Relaxed surfaces of Sr8Fe8O23 (I4/mmm)

Miller indices refer to the conventional cell with roughly a = 10.9 Å, c = 7.7 Å. A slab's termination, or an adsorbate's site, needn't be the most stable one. Unless it was free, the lattice is the bulk crystal's, which may come from another functional.

A (321) slab (32 Fe, 92 O and 32 Sr atoms, net moment 63.8 μB), relaxed in r2SCAN with the first 58 atoms held:
156
Lattice="8.5955 0 0 0.0458 18.8082 0 0 0 26.541" pbc="T T F"
O 7.766 7.057 11.256
O 7.765 11.741 11.267
O 7.652 2.51 11.412
Sr 5.11 3.137 11.519
Fe 0.877 7.839 11.585
Sr 5.202 12.537 11.589
Fe 0.873 17.262 11.6
O 5.333 17.337 11.634
O 5.173 7.781 11.74
O 2.607 17.793 11.839
O 2.59 3.945 11.887
O 2.522 13.555 11.946
O 2.587 8.607 11.96
Fe 4.324 0.007 12.297
Sr 0.071 4.755 12.257
O 0.023 9.403 12.294
Fe 4.323 9.404 12.302
Sr 8.575 14.053 12.342
O 8.617 18.796 12.288
O 6.095 5.316 12.641
O 6.056 10.2 12.636
O 6.055 14.865 12.701
O 6.017 1.02 12.751
O 3.298 1.448 12.943
O 3.463 11.043 12.855
Fe 7.764 1.536 12.982
Sr 3.444 6.266 12.98
Fe 7.763 10.966 13.001
Sr 3.537 15.68 13.06
O 0.965 16.34 13.224
O 0.879 7.06 13.317
O 0.877 11.757 13.325
O 0.714 2.441 13.388
Fe 2.612 3.131 13.698
Sr 6.912 7.83 13.698
Fe 2.613 12.542 13.693
O 6.909 12.536 13.697
Sr 6.91 17.224 13.707
O 4.488 3.754 13.977
O 4.346 13.321 14.064
O 4.345 18.005 14.076
O 4.232 8.773 14.22
Sr 1.69 9.401 14.328
Fe 6.003 4.718 14.409
O 1.868 4.793 14.443
Fe 6.053 14.103 14.394
Sr 1.782 18.801 14.398
O 1.753 14.045 14.549
O 7.737 5.249 14.647
O 7.765 10.209 14.696
O 7.652 1.011 14.754
O 7.762 14.871 14.769
Fe 0.904 6.271 15.106
O 5.151 6.252 15.097
Sr 5.247 11.019 15.066
Fe 0.903 15.668 15.11
O 5.199 15.667 15.103
Sr 5.11 1.508 15.151
O 0.703 8.323 7.235
O 0.173 17.95 7.29
O 7.652 13.491 7.867
O 5.106 0.198 8.16
Fe 1.012 9.611 8.245
O 2.819 9.943 8.172
Fe 0.975 0.174 8.29
Sr 5.008 4.763 8.32
Sr 5.202 14.065 8.291
O 2.649 0.788 8.403
O 2.651 5.575 8.571
Sr 0.068 15.717 8.587
O 5.771 11.459 8.686
O 2.572 15.189 8.703
Fe 4.34 1.528 8.85
O 0.11 11.063 8.813
Sr 0.149 6.363 8.859
Fe 4.146 10.942 8.892
O 8.499 1.484 8.956
O 5.956 2.535 9.013
O 6.095 16.304 9.079
O 5.985 7.123 9.185
O 3.48 3.147 9.432
Fe 7.907 12.7 9.353
O 3.431 12.516 9.45
Sr 3.688 17.278 9.463
Fe 7.727 3.082 9.594
Sr 3.465 7.771 9.629
O 0.79 3.926 9.763
O 0.862 8.636 9.803
O 1.027 17.853 9.779
O 6.962 4.768 9.881
O 0.861 13.64 9.992
Sr 6.878 18.671 9.985
Fe 2.546 4.676 10.111
Fe 2.624 14.123 10.125
Sr 6.922 9.485 10.231
O 6.736 13.844 10.199
O 4.411 10.008 10.409
O 4.323 0.81 10.592
O 4.369 5.486 10.565
O 4.238 14.93 10.597
Fe 6.05 6.317 10.834
Fe 6.111 15.66 10.832
Sr 1.758 1.642 10.901
O 1.726 6.266 10.874
Sr 1.669 11.1 10.987
O 7.989 16.291 11.098
O 2.628 2.413 15.492
O 2.688 11.633 15.512
O 2.628 16.454 15.492
O 2.568 7.252 15.57
Sr 0.035 12.359 15.723
O 0.097 17.273 15.679
Sr 0.035 3.029 15.818
O 8.469 7.677 15.764
Fe 4.327 7.813 15.81
Fe 4.352 17.193 15.845
O 6.111 3.747 15.988
O 6.091 13.322 16.077
O 6.021 18.018 16.119
O 5.869 8.717 16.181
Sr 3.44 4.783 16.546
Sr 3.491 14.04 16.52
O 3.394 0.008 16.654
Fe 7.767 0.001 16.65
Fe 7.794 9.364 16.71
O 1.106 10.031 16.744
O 0.968 0.793 16.949
Fe 2.631 1.593 17.182
O 0.975 5.548 17.226
Sr 6.791 6.267 17.194
O 0.886 15.041 17.233
Sr 6.803 15.602 17.168
Fe 2.618 10.948 17.324
O 6.975 11.012 17.333
O 6.846 1.558 17.363
O 4.466 11.472 17.437
O 4.224 7.306 17.532
O 4.322 16.554 17.548
Sr 1.678 17.297 17.688
O 4.367 2.096 17.78
Fe 5.935 3.152 17.823
Fe 5.98 12.531 17.819
Sr 1.619 7.926 17.883
O 1.865 12.539 18.012
O 1.92 3.076 18.101
O 7.742 17.787 18.185
O 5.138 4.565 18.341
O 7.675 8.349 18.272
O 7.579 3.932 18.406
Sr 5.395 18.7 18.389
Fe 0.706 4.299 18.513
Sr 5.322 9.366 18.511
O 7.533 13.343 18.475
Fe 0.661 13.719 18.461
O 5.068 13.803 18.459
O 2.901 9.841 18.636

A (100) slab (16 Fe, 46 O and 16 Sr atoms, net moment 33.8 μB), relaxed in r2SCAN with the first 31 atoms held:
78
Lattice="7.6694 0 0 -0.0019 10.8816 0 0 0 26.2645" pbc="T T F"
Fe 5.784 0.011 11.795
O 7.669 0.02 11.786
Sr 7.666 2.739 11.806
Sr 3.833 2.811 11.809
Fe 1.915 5.446 11.809
O 3.833 5.44 11.805
Fe 5.75 5.437 11.8
O 7.668 5.442 11.806
Sr 3.836 8.074 11.814
Sr 7.658 8.154 11.814
Fe 1.875 10.877 11.81
O 2.147 1.284 13.112
O 5.584 1.322 13.111
O 1.917 4.075 13.141
O 1.916 6.756 13.124
O 5.747 6.78 13.144
O 2.074 9.586 13.101
O 5.53 9.612 13.076
O 5.752 4.106 13.171
O 0.009 2.608 14.415
Sr 7.668 5.438 14.435
O 7.617 8.294 14.393
Fe 1.919 2.713 14.523
Fe 5.754 2.724 14.533
Sr 3.831 5.441 14.507
Fe 1.904 8.147 14.541
Fe 5.746 8.143 14.545
Sr 7.658 10.873 14.533
O 3.844 2.832 14.639
O 3.867 8.044 14.644
Sr 3.836 10.873 14.613
O 1.923 1.354 7.842
O 1.89 9.37 7.821
O 5.795 9.624 7.948
O 3.916 2.912 8.7
Sr 3.742 10.766 8.732
Sr 0.117 10.788 8.833
O 7.563 2.692 8.919
O 3.857 7.96 8.915
Fe 1.965 2.539 9.046
Fe 1.948 8.254 9.103
Fe 5.736 8.335 9.11
Fe 5.706 2.666 9.237
O 0.013 8.105 9.167
Sr 0.008 5.462 9.322
Sr 3.83 5.451 9.281
O 1.909 4.045 10.161
O 5.75 6.771 10.243
O 1.933 6.737 10.255
O 5.471 1.231 10.392
O 5.751 4.131 10.392
O 2.143 1.346 10.506
O 2.202 9.596 10.507
O 5.561 9.515 10.58
O 5.763 1.267 15.739
O 5.907 3.918 15.786
O 1.766 4.197 15.834
O 1.704 6.778 15.837
O 1.885 9.524 15.936
O 1.926 1.491 16.03
O 6.082 6.678 15.952
O 5.721 9.516 16.124
O 3.917 5.537 17.034
Fe 1.898 0.045 17.145
Sr 3.688 8.197 17.248
Sr 7.666 8.219 17.218
Fe 5.718 0.172 17.275
Sr 7.638 2.793 17.337
Sr 3.897 2.944 17.346
Fe 1.951 5.493 17.29
Fe 5.566 5.797 17.473
O 0.054 10.845 17.505
O 3.739 10.796 17.502
O 1.82 4.129 18.343
O 5.954 4.442 18.329
O 1.762 6.851 18.348
O 5.701 1.467 18.357
O 5.663 7.155 18.425

A (112) slab (24 Fe, 69 O and 24 Sr atoms, net moment 48 μB), relaxed in r2SCAN with the first 46 atoms held:
117
Lattice="8.5978 0 0 -0.0017 15.3873 0 0 0 25.7048" pbc="T T F"
O 7.863 15.375 11.029
O 7.705 3.846 11.132
Sr 3.435 9.628 11.14
O 7.675 11.542 11.122
Sr 3.48 1.991 11.177
Sr 3.445 5.757 11.153
Sr 3.491 13.402 11.178
O 7.71 7.709 11.396
O 0.954 1.796 11.81
O 0.96 13.544 11.795
O 5.007 7.694 11.945
O 5.155 3.846 12.007
Fe 0.857 3.874 12.003
Fe 0.872 7.699 11.972
O 5.152 11.54 12.006
Fe 0.859 11.561 11.997
Fe 0.839 15.372 12.036
O 5.292 0.001 12.087
O 0.784 9.525 12.149
O 0.751 5.884 12.216
O 2.592 15.376 12.686
Sr 6.817 5.708 12.835
Sr 6.824 9.685 12.844
Sr 6.881 1.935 12.857
O 2.606 3.846 12.876
O 2.631 11.542 12.893
Sr 6.864 13.451 12.857
O 2.391 7.709 13.03
Fe 4.305 0.003 13.728
O 4.287 1.94 13.719
O 0.022 3.66 13.678
Fe 4.305 3.845 13.725
O 4.279 5.757 13.715
Fe 4.291 7.697 13.722
O 4.309 9.633 13.73
Fe 4.292 11.539 13.72
O 4.316 13.45 13.734
O -0.001 15.359 13.723
O 8.582 11.708 13.753
O 6.153 7.682 14.461
Sr 1.725 1.935 14.573
O 5.966 3.849 14.554
Sr 1.781 5.709 14.61
Sr 1.769 9.685 14.609
O 5.994 11.54 14.564
Sr 1.734 13.451 14.585
O 2.531 9.048 7.811
O 0.878 11.747 7.764
Sr 5.265 13.547 7.947
O 2.773 13.71 7.915
O 2.513 5.628 8.038
Sr 5.344 5.657 7.978
Sr 5.056 9.579 7.956
O 2.316 2.032 8.173
Fe 2.607 7.453 8.546
O 6.682 11.484 8.536
Fe 2.379 11.989 8.501
Fe 2.733 0.154 8.559
O 6.96 7.699 8.602
O 6.893 15.284 8.648
Fe 2.652 3.813 8.651
O 6.971 3.97 8.653
O 4.07 11.568 8.933
O 4.327 7.543 9.212
Sr 0.019 9.798 9.231
Sr 8.531 1.876 9.432
O 4.337 3.938 9.407
O 4.331 0.012 9.496
Sr 8.488 13.468 9.485
Sr 8.509 5.78 9.603
O 1.56 15.321 9.87
Fe 6.075 0.054 10.239
Fe 6.079 3.794 10.233
O 1.64 4.007 10.225
O 1.649 7.63 10.155
O 1.785 11.467 10.183
O 6.077 1.977 10.334
O 6.037 5.757 10.324
Fe 6.093 7.693 10.291
O 5.857 9.644 10.256
Fe 6.037 11.532 10.26
O 5.936 13.384 10.277
O 6.047 15.33 14.973
O 7.793 5.86 15.155
O 7.92 9.413 15.217
O 3.328 0.058 15.295
Fe 7.86 0.017 15.467
O 7.669 1.845 15.452
Fe 7.735 3.799 15.514
O 3.536 3.874 15.52
O 3.421 11.484 15.46
Fe 7.759 11.643 15.486
Fe 7.628 7.63 15.55
O 3.613 7.686 15.617
O 7.766 13.533 15.645
O 0.84 3.915 16.203
Sr 5.307 5.77 16.24
O 0.857 7.59 16.234
O 0.884 0.164 16.35
Sr 5.195 1.924 16.28
Sr 5.118 9.699 16.341
O 0.962 11.302 16.442
Sr 5.231 13.388 16.444
O 6.829 3.897 16.94
Fe 2.632 0.104 17.042
Fe 2.433 3.819 17.015
O 6.937 11.289 16.995
O 2.461 13.572 17.045
Fe 2.461 7.413 17.062
O 6.726 7.846 17.119
Fe 2.6 11.824 17.074
O 2.69 2.054 17.274
O 2.847 5.649 17.414
O 4.197 0.003 17.724
Sr 8.549 9.498 17.741
O 2.48 8.943 17.81
O 3.986 11.534 17.971

A (312) slab (32 Fe, 92 O and 32 Sr atoms, net moment 63.8 μB), relaxed in r2SCAN with the first 67 atoms held:
156
Lattice="8.5955 0 0 1.7558 20.6244 0 0 0 28.125" pbc="T T F"
O 2.778 10.766 12.009
Sr 5.11 3.18 12.075
O 4.297 5.739 12.122
Sr 1.734 13.466 12.125
Sr 8.62 18.602 12.143
Sr 3.4 8.237 12.164
O 9.472 16.02 12.151
O 6.017 0.744 12.334
O 3.298 1.056 12.685
O 2.59 3.767 12.741
Fe 7.764 1.12 12.756
O 1.733 6.299 12.78
Fe 6.033 6.306 12.779
O 0.88 8.831 12.823
Fe 4.293 11.469 12.797
O 7.765 14.053 12.758
Fe 2.613 16.607 12.788
O 6.909 16.61 12.781
O 6.055 19.163 12.799
O 8.753 11.524 12.859
O 6.027 11.856 13.232
Sr 8.667 4.355 13.41
O 7.766 6.865 13.436
Sr 5.202 14.601 13.42
O 4.346 17.197 13.419
Sr 3.492 19.758 13.418
O 0.714 1.781 13.497
Sr 6.957 9.429 13.483
O 4.385 9.965 13.902
O 6.095 4.711 13.99
O 1.753 17.878 13.963
Fe 2.612 2.284 14.061
Fe 0.877 7.445 14.056
O 3.441 12.588 14.052
Fe 7.79 12.602 14.068
Fe 6.053 17.747 14.065
O 5.173 7.329 14.174
O 9.408 20.542 14.159
O 2.522 15.248 14.282
O 4.488 2.738 14.57
Sr 8.575 15.777 14.637
Sr 5.11 0.209 14.725
Sr 3.444 5.438 14.687
O 2.587 7.992 14.712
Sr 1.734 10.574 14.705
O 7.762 18.337 14.684
O 9.483 13.341 14.896
O 6.764 13.653 15.246
O 0.879 6.026 15.319
Fe 4.323 8.58 15.35
O 8.619 8.582 15.343
Fe 2.634 13.717 15.318
O 6.055 16.364 15.302
O 5.199 18.896 15.341
Fe 9.499 18.903 15.34
O 2.59 0.804 15.384
Fe 6.003 3.442 15.359
O 1.868 3.497 15.42
O 7.765 11.136 15.36
O 7.737 3.829 15.793
Sr 8.667 1.401 16.045
Sr 6.912 6.573 15.981
O 6.056 9.17 15.98
Sr 5.202 11.731 15.98
Sr 3.537 16.952 15.971
O 2.636 19.463 15.998
O 4.18 14.378 16.058
O 3.926 3.903 7.647
O 2.135 7.245 7.699
Sr 1.822 4.863 8.353
Fe 4.415 3.047 9.042
O 9.828 19.178 8.983
Fe 2.662 8.05 9.062
O 8.708 2.841 9.178
O 6.925 7.839 9.207
O 4.304 8.421 9.213
Fe 8.158 18.476 9.155
O 4.214 15.784 9.262
O 6.169 3.542 9.398
Sr 5.246 6.125 9.571
Sr 1.752 15.958 9.645
Sr 6.908 1.051 9.692
O 2.744 13.754 9.769
O 4.43 1.534 10.05
O 2.636 6.549 10.124
O 1.728 9.081 10.117
O 7.968 16.964 10.073
O 3.326 3.953 10.179
Fe 2.614 19.438 10.243
O 7.199 19.619 10.15
Fe 7.815 3.935 10.282
Fe 6.22 9.079 10.257
Fe 4.228 14.382 10.314
O 8.588 14.279 10.354
O 4.338 19.971 10.526
O 0.799 4.751 10.746
O 7.826 9.892 10.807
Sr 1.784 2.023 10.942
Sr 8.594 7.254 10.919
O 5.288 10.366 10.927
Sr 6.845 12.305 10.94
O 6.087 14.916 10.878
Sr 5.252 17.356 10.895
O 2.571 17.914 11.244
O 6.9 5.226 11.269
O 8.576 0.042 11.361
Fe 7.764 15.362 11.433
Fe 6.029 20.605 11.426
Fe 2.587 5.19 11.536
O 4.473 12.981 11.548
O 5.934 7.819 11.639
Fe 1.001 10.215 11.565
O 7.618 2.656 11.749
O 3.45 15.434 11.719
O 6.138 1.943 16.446
O 3.494 9.793 16.399
Fe 5.977 14.861 16.402
O 2.517 12.345 16.567
O 9.602 17.275 16.582
Fe 4.355 19.984 16.624
O 5.141 4.524 16.704
Fe 0.885 4.619 16.662
Fe 7.757 9.781 16.728
O 8.64 19.946 16.84
O 4.321 7.286 16.943
Sr 3.408 2.556 17.15
O 0.906 10.368 17.209
Sr 8.713 12.765 17.219
Sr 6.853 18.097 17.177
Sr 1.485 7.764 17.348
O 6.159 20.511 17.349
O 2.609 5.189 17.52
O 7.306 15.376 17.564
O 8.46 5.589 17.707
O 1.414 14.866 17.659
Fe 4.256 5.748 17.801
O 7.683 8.42 17.806
Fe 2.735 10.721 17.817
O 6.942 10.922 17.768
O 1.834 0.603 17.921
Fe 6.005 0.687 17.867
Fe 8.969 16.176 17.928
O 4.357 18.634 17.95
O 0.759 3.074 18.025
O 4.197 11.369 18.374
Sr 1.76 19.146 18.438
Sr 6.896 3.815 18.46
Sr 5.31 9.096 18.507
O 7.652 0.987 18.745
O 2.751 9.355 18.855
O 5.074 1.713 19
O 5.411 5.873 19.025
O 8.569 17.519 18.99
Fe 0.775 1.599 19.098
Sr 5.169 20.525 19.655
O 1.414 0.82 20.511

A (431) slab (40 Fe, 115 O and 40 Sr atoms, net moment 79.8 μB), relaxed in r2SCAN with the first 75 atoms held:
195
Lattice="8.5955 0 0 -3.3741 25.2289 0 0 0 25.9176" pbc="T T F"
O 0.888 13.218 10.978
O 6.764 13.665 11.121
Fe 4.297 1.174 11.154
Sr 3.4 7.433 11.215
Fe 2.634 13.756 11.151
Sr 1.782 20.091 11.161
O -0.003 1.134 11.315
O 6.007 1.979 11.441
O 0.88 8.28 11.481
O 4.18 14.701 11.453
O -0.897 21.087 11.575
Sr 5.155 21.722 11.612
O 3.443 2.807 11.685
Fe 7.743 2.808 11.692
Sr 6.957 9.13 11.747
Fe 6.078 15.421 11.684
O 4.385 9.804 11.836
O 0.881 3.637 11.936
O -0.642 16.071 11.892
O 2.636 22.566 11.888
O 6.882 4.499 12.059
Fe 2.587 4.439 12.213
Sr 1.734 10.737 12.218
Fe 0.873 17.077 12.214
O 5.333 17.156 12.239
Sr 0.117 23.413 12.165
O 4.297 5.261 12.447
O 2.607 17.632 12.392
O -0.831 11.554 12.498
O -2.455 24.013 12.484
O 1.733 6.076 12.73
Fe 6.033 6.082 12.725
Sr 5.202 12.381 12.729
O 0.021 18.679 12.727
Fe 4.37 18.699 12.734
Sr 3.49 24.994 12.715
O 4.299 0.593 12.962
O -0.829 6.898 13.008
O 2.522 13.432 12.97
O -2.532 19.755 13.072
Fe 0.877 7.711 13.248
O 3.344 20.203 13.215
Fe -0.786 20.294 13.244
Sr 1.736 1.4 13.254
Sr -0.02 13.971 13.309
O 5.173 7.671 13.408
O 2.587 8.516 13.535
O 0.76 21.239 13.547
O 6.055 14.818 13.575
O 7.652 2.396 13.669
Sr 5.11 3.031 13.706
O 0.023 9.345 13.779
Fe 4.323 9.346 13.786
Sr 3.537 15.668 13.841
Fe 2.658 21.959 13.778
O 0.965 16.342 13.93
O 2.59 3.875 13.982
O 6.056 10.175 14.03
O 4.534 22.609 13.986
O 3.463 11.037 14.153
Sr 0.071 4.721 14.259
Fe -0.833 10.976 14.307
Sr -1.686 17.275 14.312
Fe -2.547 23.615 14.308
O 1.913 23.694 14.333
O 0.877 11.798 14.541
O -0.813 24.169 14.486
O 6.095 5.322 14.578
O 4.345 18.091 14.591
Fe 4.324 0.007 14.827
Sr 3.444 6.303 14.809
O -1.687 12.614 14.824
Fe 2.613 12.619 14.819
Sr 1.782 18.918 14.823
O 5.197 25.216 14.821
O 7.441 2.709 7.283
O 0.804 9.631 7.9
O 1.784 16.862 8.011
O 3.403 4.297 8.134
Fe 6.213 17.028 8.092
Fe 7.834 4.084 8.159
Sr 6.999 10.429 8.15
O -0.666 17.423 8.172
O 0.907 4.785 8.286
O 4.979 18.268 8.336
Sr 5.071 23.005 8.261
O 4.434 11.179 8.408
O 2.693 23.861 8.404
O 6.681 5.482 8.497
Fe 2.548 5.669 8.619
Fe 1.006 18.237 8.622
Sr 1.859 11.799 8.723
O 0.86 0.145 8.848
O 4.132 6.719 8.827
O -0.766 12.711 8.801
Sr 0.167 24.563 8.768
O 2.557 19.159 8.916
O 7.003 8.236 9.047
Sr 6.915 0.973 9.134
Fe 5.866 6.959 9.091
O 1.532 7.246 9.076
Fe 4.291 19.874 9.139
O -2.556 20.734 9.16
Sr 5.168 13.442 9.284
O -0.003 19.778 9.288
O 4.307 1.665 9.414
Fe 1.055 8.939 9.447
O 2.604 14.363 9.445
Sr 0.103 15.161 9.458
O 5.987 15.858 9.491
O 3.567 21.554 9.54
Sr 1.821 2.625 9.584
Fe -0.782 21.401 9.657
O 7.764 3.276 9.777
O 0.843 22.312 9.767
O -1.6 23.078 9.8
O 2.764 9.662 9.885
Sr 3.48 16.833 9.975
Sr 5.067 4.109 10.113
Fe 4.332 10.545 10.1
Fe 2.598 23.131 10.057
O 0.15 10.494 10.195
O 6.075 11.113 10.356
O 0.952 17.441 10.428
O 4.422 23.968 10.404
O 2.561 5.049 10.459
Fe -0.783 12.174 10.615
Fe -2.511 24.802 10.6
Sr 0.032 5.889 10.673
O 3.478 12.131 10.739
Sr -1.644 18.542 10.705
O 1.767 24.739 10.675
O 2.576 0.316 10.905
O 5.917 6.812 10.917
O 4.416 19.248 10.92
O 6.005 1.081 15.144
O 0.885 7.191 15.058
O 4.367 13.492 15.117
O -0.952 20.009 15.054
O 3.33 1.475 15.203
Sr 6.898 7.711 15.263
Fe 7.749 1.601 15.356
O 1.781 14.222 15.36
Fe 6.059 14.243 15.399
Sr 5.108 20.485 15.378
O 0.699 2.564 15.623
O -0.878 15.085 15.585
O 2.639 21.321 15.567
O 4.243 8.969 15.692
Sr 1.737 9.618 15.778
Fe 2.636 3.354 16.043
O 4.481 3.926 16.035
Fe 0.962 15.925 15.963
Sr 0.208 22.252 15.989
O -2.344 22.791 15.999
O 5.151 15.988 16.174
O 2.7 16.674 16.217
Sr 5.162 11.27 16.282
O -0.04 17.573 16.302
Fe 4.322 17.639 16.411
Fe 6.01 4.922 16.538
O -0.827 10.498 16.483
O 1.79 5.001 16.562
O 7.775 5.467 16.559
O 2.634 12.03 16.597
Sr 3.406 23.86 16.552
O 0.914 24.717 16.561
Sr 0.037 12.928 16.714
Sr 1.678 0.26 16.813
O 6.131 18.333 16.838
Fe -0.772 19.268 16.828
Fe 0.968 6.648 16.877
O 5.183 6.59 16.86
O 3.501 19.119 16.98
O 7.661 1.221 17.122
O 0.921 19.888 17.109
O 6.071 13.709 17.187
Sr 3.394 14.445 17.227
Fe 4.28 8.075 17.343
Sr 5.017 1.902 17.36
O 2.478 7.681 17.376
Fe 2.577 20.78 17.39
O 2.53 2.452 17.643
O -0.25 7.94 17.586
O 0.835 15.167 17.639
O -1.495 20.828 17.639
Sr -1.496 16.115 17.709
O 4.332 21.559 17.656
Sr 0.106 3.485 17.831
Fe -2.632 22.203 17.759
O 6.297 3.884 17.913
Fe 7.334 9.349 17.87
O 1.862 22.211 17.939
O 5.536 9.379 18.102
O -2.766 23.748 18.407

A (101) slab (16 Fe, 46 O and 16 Sr atoms, net moment 32 μB), relaxed in r2SCAN with the first 23 atoms held:
78
Lattice="8.5955 0 0 -1.7099 8.4261 0 0 0 27.9284" pbc="T T F"
O 0.881 4.578 12.418
O 2.589 6.639 12.425
O 7.652 2.459 12.648
O 6.017 0.455 12.653
O 3.298 0.646 13.082
Sr 5.11 2.854 13.146
O 6.882 5.061 13.143
Fe 7.764 0.686 13.169
Fe 2.587 4.905 13.201
Sr 0.026 7.018 13.196
O 2.59 3.211 13.959
O 4.297 5.279 13.969
O 0.714 1.09 14.075
O 5.942 7.539 14.14
Fe 2.612 1.398 14.766
Sr 0.071 3.569 14.775
O 1.733 5.612 14.766
Fe 6.033 5.619 14.767
Sr 3.4 7.646 14.768
O 4.488 1.676 15.389
O 6.095 3.731 15.435
O -0.829 5.952 15.563
O 0.88 8.012 15.576
O 3.115 7.239 7.711
O 7.87 2.428 7.912
O 0.724 4.496 8.005
Sr 6.841 4.656 8.497
Sr 3.54 0.8 8.595
Fe 0.768 2.878 8.579
O 5.137 2.733 8.659
Fe 4.418 6.987 8.73
O 6.183 7.355 8.93
O 1.066 0.964 9.19
O 2.582 3.078 9.298
O 4.385 5.262 9.271
Fe 4.277 3.468 9.984
Sr 1.789 5.505 10.024
Fe -0.862 7.763 10.004
Sr 6.934 1.475 10.083
O 3.736 7.872 10.154
O 0.007 3.387 10.277
O 0.934 7.873 10.541
O -0.847 5.999 10.582
O 4.275 1.735 10.889
O 6.035 3.848 10.869
Sr 1.755 2.122 11.637
O 3.456 4.215 11.576
O 6.879 8.416 11.582
Fe 4.312 0.002 11.656
Fe 7.729 4.221 11.658
Sr 5.171 6.264 11.68
Sr 3.435 4.232 16.2
Fe 6.025 2.091 16.322
Fe 0.92 6.282 16.302
Sr -1.63 8.354 16.317
O 1.886 2.127 16.492
O 5.173 6.152 16.477
O 7.747 2.315 16.849
O 6.137 0.366 16.89
O 2.638 6.578 17.15
O 0.94 4.504 17.164
Sr 3.478 0.63 17.771
Sr 6.939 4.881 17.784
Fe 0.894 2.797 17.982
O 0.119 6.946 17.967
Fe 4.285 6.978 18.017
O 5.24 2.729 18.078
O 0.86 0.973 18.749
O 6.041 7.34 18.765
O 4.274 5.286 19.046
O 2.527 3.086 19.086
Sr 7.008 1.274 19.198
O -0.22 3.425 19.233
Fe 4.194 3.561 19.298
Fe -0.843 7.681 19.327
O 3.434 7.939 19.262
Sr 1.642 5.582 19.429
O -0.176 6.78 20.6
